Relaxed point defects in Sc3SbTe2 (Immm)

Each is one defect in a periodic cell, named by the atoms that it adds and removes. Nearby atoms may have rearranged, and its site needn't be the most stable one. Unless it was free, the lattice is the bulk crystal's, which may come from another functional.

One interstitial Be atom (BeSb12Sc36Te24), relaxed in r2SCAN+rVV10 with the lattice free:
73
Lattice="0 -11.7082 0.057 -12.418 5.8541 -0.0285 0 -5.7935 -12.5092" pbc="T T T"
Sc -8.267 -11.661 -12.479
Sc -8.288 -5.807 -12.508
Sb -4.083 -8.753 -12.404
Sb -0.053 -8.753 -12.404
Be -2.068 -7.485 -12.16
Sc -6.225 -2.891 -10.552
Sc -2.068 -14.687 -10.511
Sc -10.329 -8.745 -10.524
Sc -6.245 -8.746 -10.494
Te -6.149 -5.818 -10.452
Sc -10.309 -2.892 -10.522
Te -10.405 0.036 -10.481
Te -2.068 -11.825 -10.362
Te -6.207 -11.675 -10.368
Te -10.347 -5.821 -10.396
Te -2.068 -5.92 -10.346
Sc -2.068 -9.025 -10.152
Te -8.261 -2.897 -8.378
Te -4.132 -2.928 -8.394
Te -0.005 -14.636 -8.337
Te -8.294 -8.751 -8.349
Te -4.22 -8.775 -8.273
Sc -8.238 -5.823 -8.284
Te -12.334 -2.921 -8.301
Sc -8.316 0.031 -8.312
Sc -4.141 -11.703 -8.208
Sc -12.413 -5.849 -8.237
Sc -4.16 -5.847 -8.206
Sc -12.395 0.007 -8.234
Sb -10.303 -5.831 -6.282
Sc -6.195 -2.901 -6.278
Sc -2.068 -2.907 -6.252
Sb -10.332 0.025 -6.271
Sb -6.251 0.023 -6.311
Sb -2.068 -11.689 -6.24
Sc -10.359 -8.755 -6.25
Sc -6.255 -8.759 -6.197
Sc -2.068 -8.755 -6.238
Sb -6.222 -5.83 -6.243
Sb -2.068 -5.833 -6.245
Sc -10.299 -2.905 -6.225
Sc -4.181 -11.687 -4.291
Sc -12.374 -5.833 -4.319
Sc -8.271 -5.841 -4.26
Sc -4.142 -5.834 -4.265
Sc -12.413 0.02 -4.293
Sc -8.284 0.013 -4.289
Te -12.407 -2.898 -4.15
Te -4.151 -2.904 -4.156
Te -12.403 2.95 -4.185
Te -8.319 -8.767 -4.081
Te -4.147 -8.752 -4.122
Te -8.236 -2.913 -4.109
Te -2.068 -11.551 -2.292
Te -10.333 -5.842 -2.111
Te -6.203 -5.833 -2.096
Te -2.068 -5.759 -2.097
Sc -2.068 -2.758 -2.053
Te -10.351 0.022 -2.124
Te -6.221 0.012 -2.139
Sc -10.35 -2.9 -1.976
Sc -10.412 2.943 -1.962
Sc -6.205 -8.754 -1.948
Sc -2.068 -8.688 -1.945
Sc -6.143 -2.911 -1.934
Sc -4.036 0.02 -0.166
Sc -0.1 -11.688 -0.109
Sb -4.142 -8.792 0.03
Sc -4.145 -5.89 0.017
Sb -12.413 -2.938 0.002
Sb -8.268 -2.937 -0.005
Sc -12.41 -0.036 -0.011
Sb -8.286 2.917 -0.033
